Relaxed structures: amorphous Al51Sc49 oxide

A learned potential made each cell by melting and quenching, and DFT then relaxed it at 0 K.

A cell of the glass, with its volume free (Al20O60Sc20), relaxed in r2SCAN+rVV10:
100
Lattice="10.3843 0 0 0 10.3843 0 0 0 10.3843" pbc="T T T"
Al 3.498 2.973 0.113
Al 0.449 3.01 0.177
Al 6.237 3.32 0.155
O 3.871 7.276 0.283
O 2.978 4.677 0.365
O 4.384 0.243 0.506
Sc 9.785 6.406 0.681
O 1.889 9.693 0.668
O 9.605 1.944 0.773
O 0.311 4.59 1.023
O 9.391 9.176 0.998
O 4.703 2.85 1.402
Sc 7.475 8.173 1.425
Sc 3.713 8.982 1.406
O 7.253 3.534 1.64
Sc 4.725 6.002 1.619
O 0.765 7.392 1.686
Al 1.876 4.789 1.78
Sc 5.718 1.019 1.879
Al 0.643 9.292 1.851
Al 8.479 2.319 2.014
O 8.382 6.462 2.115
O 7.713 0.753 2.245
O 5.571 7.64 2.321
O 2.011 3.15 2.423
O 2.866 5.839 2.838
O 0.335 0.489 2.954
O 2.38 8.899 3.069
O 4.804 9.999 3.093
O 7.795 8.694 3.292
Sc 3.865 3.159 3.434
O 5.112 4.963 3.439
Al 1.336 1.857 3.502
Sc 6.881 3.957 3.551
Sc 1.355 7.141 3.6
O 8.756 2.829 3.665
O 5.684 2.318 3.843
Sc 8.783 10.342 3.849
O 2.998 1.305 3.91
O 0.012 5.743 4.041
Sc 8.741 6.974 4.038
O 10.261 8.509 4.177
Sc 6.01 8.581 4.228
Al 3.179 9.955 4.213
Al 3.799 5.796 4.558
O 7.85 5.185 4.799
O 0.957 2.909 4.857
Sc 9.738 4.063 4.934
O 6.983 0.004 4.981
O 3.247 4.214 5.092
O 2.49 6.87 5.295
Sc 5.346 1.056 5.365
O 5.026 6.869 5.377
O 4.406 9.562 5.502
O 7.484 7.753 5.641
Al 0.348 9.226 5.738
O 1.937 9.997 5.732
O 9.475 0.027 5.889
Al 2.008 3.591 6.293
Sc 6.723 6.001 6.254
O 3.78 2.006 6.449
O 0.784 4.989 6.699
O 9.162 3.321 6.822
Al 1.626 6.582 6.805
O 0.272 7.786 6.812
Al 2.538 0.822 6.924
O 5.94 4.076 6.868
Sc 4.361 8.127 6.943
Sc 7.704 10.117 6.864
O 6.184 1.3 7.181
O 1.357 2.084 7.175
Al 4.472 3.296 7.469
O 8.345 5.827 7.623
Sc 7.41 2.832 7.675
O 3.125 4.385 7.726
Al 10.154 1.838 7.929
O 2.881 7.17 7.902
O 5.778 9.233 7.9
Al 9.856 4.71 7.963
Al 9.378 7.31 7.97
O 8.486 1.167 8.201
O 5.819 6.706 8.223
O 8.386 8.703 8.222
O 3.119 0.127 8.43
O 0.268 0.473 9.043
O 10.306 3.353 8.966
O 10.323 6.222 9.013
Al 6.813 8.219 8.966
Sc 5.321 0.495 9.163
O 4.7 2.728 9.176
Al 6.922 5.6 9.213
Sc 3.74 5.9 9.203
O 7.472 3.947 9.316
Al 1.888 0.393 9.711
O 7.704 6.95 10.025
Sc 8.69 0.302 10.167
O 6.692 1.571 10.312
O 2.001 2.11 10.301
O 5.555 5.095 10.334
O 6.784 9.413 10.286

A cell of the glass, with its volume free (Al21O60Sc19), relaxed in r2SCAN+rVV10:
100
Lattice="10.3054 0 0 0 10.3054 0 0 0 10.3054" pbc="T T T"
Sc 10.211 0.923 0.036
O 3.965 4.53 0.113
O 1.957 1.925 0.208
Sc 2.104 4.014 0.181
Sc 7.386 2.52 0.289
Al 7.204 6.08 0.303
O 5.324 2.188 0.355
O 8.223 0.548 0.463
Al 2.66 10.286 0.587
O 2.045 6.049 0.746
O 3.206 8.525 0.7
O 5.668 6.75 1.064
O 8.66 5.753 1.284
O 8.194 8.397 1.273
Al 9.38 4.146 1.416
O 1.124 0.183 1.605
Sc 4.965 9.046 1.618
O 3.85 0.498 1.846
O 0.783 4.191 1.83
O 0.379 7.607 1.864
Al 4.573 2.114 1.971
Al 7.9 9.991 1.979
O 8.274 3.023 2.185
Al 1.215 6.006 2.416
Al 8.964 7.103 2.478
Sc 1.46 2.108 2.675
O 3.237 3.146 2.692
Al 5.618 6.479 2.825
O 6.417 9.855 2.887
O 9.121 0.25 3.092
O 5.837 2.14 3.148
Sc 0.575 9.333 3.175
O 7.281 6.79 3.302
O 4.538 7.759 3.286
O 2.613 5.969 3.497
Al 7.444 2.547 3.627
O 10.067 5.945 3.565
O 5.193 4.969 3.656
Al 3.462 4.507 3.875
O 0.298 2.93 4.083
O 1.525 0.677 4.167
O 9.176 8.31 4.16
Al 3.229 7.723 4.524
O 1.477 8.098 4.52
Sc 5.572 0.359 4.676
O 7.673 3.944 4.699
Al 8.53 10.096 4.732
O 7.507 1.31 4.936
Al 7.591 7.374 4.922
O 4.105 1.586 5.099
Sc 9.665 4.52 5.058
Al 6.176 4.732 5.128
O 3.824 9.385 5.196
Al 0.098 7.183 5.315
Al 2.719 0.473 5.463
Al 0.428 1.824 5.486
O 7.189 9.028 5.515
O 3.338 4.332 5.632
O 6.227 6.389 5.747
O 8.748 6.359 5.723
O 9.799 0.307 5.805
O 0.795 5.595 6.056
O 3.482 7.018 6.186
O 2.031 2.079 6.299
Al 4.002 2.844 6.306
O 9.628 2.9 6.429
O 5.71 3.569 6.355
Sc 7.522 2.661 6.782
O 5.821 0.55 6.974
Al 5.055 6.742 6.968
O 10.2 7.909 6.982
O 1.947 10.058 6.997
Sc 2.341 5.486 7.193
Al 6.668 9.368 7.18
Sc 3.256 8.783 7.638
Sc 10.175 9.745 7.615
O 8.241 4.511 7.658
O 5.343 8.311 7.658
Sc 8.865 6.436 7.819
O 4.078 2.457 8.058
O 4.638 5.656 8.242
O 8.072 9.492 8.218
Sc 2.173 1.655 8.314
Sc 9.972 3.68 8.359
O 0.136 1.454 8.45
O 1.744 3.889 8.471
O 6.891 2.266 8.654
O 2.485 7.21 8.655
Sc 5.285 0.886 8.982
Sc 5.289 3.9 9.038
O 10.264 5.83 9.066
O 3.35 0.086 9.172
O 7.601 7.173 9.294
O 0.342 9.333 9.597
Al 7.636 8.915 9.875
Sc 0.87 7.398 10.017
O 6.805 4.447 10.237
Sc 3.809 6.558 10.184
O 5.987 9.554 10.178
O 9.459 3.102 10.262

A cell of the glass, with its volume free (Al20O60Sc20), relaxed in r2SCAN+rVV10:
100
Lattice="10.4855 0 0 0 10.4855 0 0 0 10.4855" pbc="T T T"
Al 4.403 0.307 0.1
Sc 2.235 5.05 0.147
O 10.409 9.724 0.094
Sc 7.388 5.944 0.15
O 0.995 6.815 0.172
Al 5.022 3.214 0.33
O 0.712 1.972 0.358
Sc 9.713 3.214 0.648
O 3.256 3.293 0.573
Al 4.347 6.971 0.559
O 2.809 0.537 0.678
O 8.01 10.152 0.754
O 6.028 7.45 1.094
Al 2.2 2.08 1.315
O 3.703 8.43 1.349
O 5.565 10.223 1.28
O 0.67 4.434 1.451
O 3.9 5.623 1.546
O 5.818 2.623 1.79
O 9.11 7.407 1.896
Sc 9.588 9.352 1.856
O 8.586 2.371 2.043
O 7.684 5.197 1.986
Sc 7.026 0.955 2.098
Sc 0.42 6.308 2.109
Al 2.451 8.696 2.539
Sc 5.358 8.726 2.82
O 2.118 6.995 2.897
O 0.839 9.302 2.924
O 2.015 1.954 3.04
Sc 6.587 3.914 3.134
Al 3.508 5.861 3.236
Al 8.35 6.346 3.261
O 8.848 0.114 3.358
Al 8.979 1.893 3.718
O 7.117 7.628 3.775
O 3.406 9.631 3.769
O 2.424 4.609 3.874
O 10 5.941 3.901
Al 1.311 3.258 4.031
O 5.018 4.942 3.964
O 6.229 10.281 3.955
O 7.257 2.225 4.21
O 4.409 7.402 4.227
O 10.131 2.95 4.362
O 7.594 5.123 4.588
Al 0.613 9.173 4.712
Sc 2.8 0.948 4.77
Sc 8.039 9.211 4.759
O 4.519 2.09 4.897
Al 6.024 1.238 5.023
O 9.694 8.251 5.146
Sc 5.968 6.419 5.201
O 1.816 8.054 5.33
Al 3.492 8.593 5.347
O 0.83 0.243 5.474
Sc 3.774 4.006 5.463
O 2.092 2.654 5.568
Sc 0.598 6.373 5.596
O 8.578 0.339 6.126
Al 8.253 4.782 6.185
O 2.12 5.041 6.358
O 3.583 10.244 6.402
O 4.745 5.55 6.523
O 7.105 8.615 6.544
Al 10.186 0.759 6.736
O 6.079 0.895 6.765
O 9.838 5.15 6.776
O 7.248 6.058 6.933
O 3.949 7.874 6.954
Al 7.306 10.257 7.199
O 7.516 3.55 7.269
O 10.167 2.437 7.377
Sc 1.557 3.257 7.436
O 4.315 3.432 7.547
Sc 2.958 6.275 7.671
O 0.983 6.929 7.729
Sc 4.408 1.541 7.827
Al 7.694 7.51 7.866
Al 3.61 9.26 7.93
Sc 5.853 4.71 7.979
O 2.415 1.595 8.242
O 10.27 10.419 8.296
Al 8.804 3.037 8.373
Al 10.275 5.651 8.473
O 9.175 7.118 8.803
O 7.759 9.706 8.774
O 1.27 4.615 8.91
O 2.211 9.214 8.932
O 4.812 9.777 9.145
O 6.589 7.242 9.206
Sc 0.527 8.173 9.273
O 9.108 4.493 9.454
O 3.686 6.287 9.545
Sc 1.402 0.511 9.557
O 8.667 1.856 9.646
Al 9.024 0.114 9.701
O 5.048 1.765 9.777
O 6.025 4.508 10.044
Sc 6.51 9.019 10.259

A cell of the glass, with its volume free (Al21O60Sc19), relaxed in r2SCAN+rVV10:
100
Lattice="10.3721 0 0 0 10.3721 0 0 0 10.3721" pbc="T T T"
O 0.95 10.201 0.005
O 3.481 0.377 0.137
O 1.892 2.514 0.192
O 2.085 7.274 0.207
O 8.628 10.13 0.298
O 3.567 4.743 0.421
O 9.063 5.488 0.407
Sc 5.395 3.967 0.463
O 4.332 8.155 0.612
Al 4.914 1.222 0.662
Al 1.945 0.906 0.931
O 7.275 3.137 0.906
Al 10.017 4.108 1.038
Al 5.923 8.778 1.075
O 6.129 0.123 1.159
Sc 8.231 1.379 1.274
O 1.239 4.769 1.273
Sc 10.214 9.173 1.341
Al 2.619 3.596 1.443
Sc 7.316 6.302 1.351
Al 2.928 7.786 1.677
O 4.224 2.446 1.754
O 5.993 4.974 2.163
O 9.865 0.554 2.367
O 9.486 3.061 2.366
O 1.812 8.919 2.428
O 6.415 7.864 2.487
O 1.872 1.577 2.656
O 8.397 5.611 2.93
O 9.169 8.362 2.969
Sc 7.562 3.769 3.142
O 2.938 3.902 3.217
O 3.381 6.855 3.151
O 7.477 1.363 3.292
Al 0.171 1.963 3.37
Al 3.415 2.121 3.526
Sc 4.604 5.165 3.59
O 0.694 6.558 3.838
Al 9.362 6.792 3.767
O 4.605 0.774 3.923
Sc 8.672 10.123 3.911
O 5.741 3.273 4.222
Sc 2.029 8.006 4.32
Al 6.13 1.542 4.396
O 0.582 3.337 4.54
Sc 6.601 7.742 4.466
Sc 1.735 5.026 4.603
O 9.867 1.019 4.881
O 5.794 6.017 4.924
O 8.149 3.721 5.204
O 8.478 6.992 5.271
O 7.439 9.408 5.293
O 2.897 1.965 5.351
O 3.723 4.736 5.471
O 2.084 9.721 5.461
O 4.897 8.516 5.648
Sc 3.915 0.01 5.672
Al 9.785 3.732 5.813
O 2.293 6.703 5.946
O 6.454 1.182 6.103
Sc 1.019 0.928 6.237
Sc 6.329 4.131 6.155
O 10.354 5.328 6.266
Al 3.343 3.31 6.45
Sc 4.355 6.587 6.572
Al 9.107 6.686 6.861
Sc 8.466 1.179 6.986
O 10.043 2.533 7.104
O 4.874 3.024 7.139
Sc 6.3 9.282 7.074
O 1.993 4.023 7.274
O 5.981 5.628 7.381
Al 1.478 5.841 7.402
O 10.042 10.24 7.42
O 4.67 0.314 7.682
O 0.226 7.237 7.785
O 7.776 7.963 7.821
Al 5.838 1.77 7.941
O 7.378 2.805 7.857
O 2.079 1.331 7.98
O 8.524 5.672 8.264
O 5.144 7.815 8.315
O 7.317 0.104 8.366
O 3.009 6.243 8.47
O 2.692 9.028 8.487
Al 3.254 0.291 8.749
Sc 0.955 2.932 8.74
Al 6.608 6.705 8.66
Sc 0.686 9.09 8.675
O 0.779 5.167 9.1
Al 3.602 7.748 9.308
Sc 7.988 3.959 9.378
Al 9.802 6.354 9.371
Al 8.103 9.07 9.373
O 5.354 2.19 9.643
O 9.654 8.056 9.92
O 9.652 3.002 10.008
O 6.477 5.407 9.95
Al 2.161 5.581 10.153
O 6.978 7.936 10.256

A cell of the glass, with its volume free (Al20O60Sc20), relaxed in r2SCAN+rVV10:
100
Lattice="10.5364 0 0 0 10.5364 0 0 0 10.5364" pbc="T T T"
O 6.498 7.353 0.098
O 6 10.332 0.287
O 8.595 4.421 0.355
Sc 10.435 6.272 0.483
O 3.611 8.53 0.498
Al 2.188 1.493 0.552
Al 5.333 1.472 0.576
Sc 10.095 3.083 0.767
O 8.45 9.288 0.752
O 5.471 5.253 0.937
O 1.057 7.673 1.019
Al 1.987 9.127 0.967
Al 7.844 0.514 1.065
O 3.769 1.43 1.304
Sc 7.42 5.674 1.347
Sc 5.373 8.792 1.44
O 9.292 1.492 1.587
O 1.297 2.582 1.636
O 2.92 4.667 1.582
O 6.626 1.873 1.699
O 8.98 6.896 1.86
O 0.065 4.827 2.177
O 1.812 10.197 2.31
Al 4.519 4.897 2.374
Al 8.569 8.603 2.427
Al 1.636 4.11 2.694
O 6.82 8.085 2.928
O 4.907 10.049 2.89
O 7.947 10.32 2.958
O 6.917 4.916 3.116
O 4.737 3.337 3.22
Sc 4.054 1.308 3.346
O 10.13 8.636 3.343
Sc 6.714 2.932 3.418
O 4.506 6.397 3.443
Sc 9.376 1.047 3.48
Sc 10.4 6.556 3.463
O 1.865 5.744 3.721
Al 1.078 9.552 3.754
O 1.966 3.218 4.204
Sc 6.573 6.54 4.209
O 8.631 2.636 4.326
Al 3.065 6.92 4.343
Sc 6.348 9.831 4.286
O 8.614 6.553 4.496
O 6.06 1.311 4.629
O 2.014 8.341 4.628
O 0.286 0.343 4.651
O 2.971 0.664 4.863
Sc 1.423 1.74 5.457
Sc 1.727 4.751 5.609
O 0.286 6.161 5.712
O 4.881 9.165 5.653
O 7.546 9.198 5.875
Sc 8.916 3.694 6.031
O 6.85 3.56 6.14
O 3.014 6.432 6.051
Al 9.209 6.773 6.109
O 0.32 3.33 6.22
O 6.25 6.577 6.155
Al 6.274 1.899 6.301
Sc 3.717 10.535 6.591
Sc 1.379 7.806 6.696
O 4.636 1.764 6.853
O 9.836 8.193 6.911
Al 6.335 5.05 7.04
O 8.448 5.465 6.977
Sc 5.969 8.373 7.1
O 4.666 4.598 7.2
Al 8.695 9.528 7.174
O 7.343 1.032 7.444
O 1.902 1.561 7.5
O 2.268 4.391 7.553
O 2.09 9.573 7.599
O 9.887 0.169 7.804
Al 3.435 5.844 7.788
O 9.116 3.19 8.087
Sc 3.991 3.004 8.257
Sc 0.832 3.23 8.281
O 4.932 9.88 8.259
O 2.179 7.101 8.371
O 4.766 7.166 8.448
Al 1.053 0.326 8.528
O 7.53 9.095 8.524
Al 8.945 1.493 8.622
O 6.605 5.191 8.838
Al 6.36 0.368 8.973
Sc 8.535 4.998 8.971
Sc 3.405 8.606 9.026
O 5.337 1.906 9.422
O 3.769 5.158 9.525
O 0.069 1.759 9.569
O 9.069 6.868 9.609
O 2.573 2.742 9.808
Al 5.354 6.033 9.837
O 7.871 1.026 9.878
O 0.742 4.62 9.993
Al 7.953 8.191 9.994
O 1.853 10.425 10.154
Al 2.495 4.41 10.441

A cell of the glass, with its volume free (Al20O60Sc20), relaxed in r2SCAN+rVV10:
100
Lattice="10.4556 0 0 0 10.4556 0 0 0 10.4556" pbc="T T T"
O 3.565 1.113 0.116
Sc 9.289 0.11 0.156
O 8.938 2.167 0.449
O 8.673 5.376 0.43
O 5.824 5.07 0.888
O 0.257 7.339 0.875
Al 2.038 0.867 1.023
Sc 3.931 5.701 1.122
O 5.818 2.355 1.171
O 5.241 9.688 1.164
Al 4.848 0.953 1.309
Sc 0.162 5.248 1.297
O 7.114 7.87 1.406
Al 3.801 8.608 1.369
O 2.267 9.515 1.415
O 2.015 5.654 1.826
Sc 7.34 5.939 1.842
Sc 7.662 2.255 1.873
Al 0.772 8.64 1.935
O 9.991 9.867 1.882
O 7.655 0.252 2.209
Al 6.614 9.287 2.282
O 1.976 1.936 2.414
O 4.041 7.359 2.513
O 3.967 4.043 2.672
O 4.317 0.861 3.019
O 7.29 3.942 3.01
O 0.158 4.02 3.034
Al 9.257 0.302 3.269
O 8.825 5.962 3.421
O 9.09 2.155 3.465
Al 3.485 2.415 3.462
Al 5.552 4.207 3.458
O 0.863 8.245 3.61
Sc 2.245 5.048 3.682
O 5.901 5.959 3.662
Al 0.697 2.331 3.785
Al 8.954 4.043 3.786
O 5.782 9.001 3.794
O 0.412 0.543 4.079
Al 4.61 7.396 4.245
O 2.271 3.189 4.521
O 5.097 2.903 4.593
Sc 10.151 7.088 4.632
Al 4.29 10.28 4.566
O 8.427 10.191 4.697
O 3.44 8.75 4.838
O 3.487 6.077 4.873
O 0.845 5.571 5.14
Sc 7.325 6.087 5.086
Sc 1.512 9.631 5.133
O 2.879 0.777 5.307
O 8.616 4.434 5.526
O 0.142 2.59 5.646
Sc 6.909 9.237 5.601
O 5.524 0.3 5.748
O 8.507 7.608 5.734
O 5.855 7.456 5.814
Sc 9.189 1.052 6.093
Al 5.579 2.029 6.064
O 0.78 7.875 6.273
Sc 2.339 6.525 6.416
Sc 2.444 2.488 6.463
Sc 0.033 4.324 6.527
O 7.27 2.234 6.613
O 6.381 5.062 6.568
O 0.15 10.224 6.658
Al 7.586 3.877 7.187
O 7.878 9.915 7.211
O 4.262 2.239 7.254
O 1.953 4.676 7.333
Al 5.687 6.518 7.338
Sc 9.484 8.508 7.323
O 3.999 6.816 7.643
O 1.32 2.172 8.069
O 9.188 4.192 8.069
Sc 0.971 0.218 8.436
O 9.163 1.268 8.441
O 2.643 9.639 8.424
Al 7.475 0.627 8.509
Sc 4.292 0.575 8.585
O 9.493 6.78 8.578
O 5.078 9.169 8.598
O 6.834 6.83 8.693
Al 3.497 8.093 8.784
O 6.96 4.217 8.883
O 6.017 1.456 9.044
O 1.885 6.903 8.981
Al 2.176 5.065 9.064
Al 8.22 5.58 9.161
O 10.313 9.143 9.232
Sc 10.209 2.779 9.418
Al 0.306 7.468 9.591
O 3.677 4.589 9.829
O 7.598 9.881 9.843
Sc 5.476 3.541 9.935
Sc 6.315 8.367 9.927
O 0.806 4.453 10.018
O 0.733 1.027 10.351
O 4.076 7.598 10.413
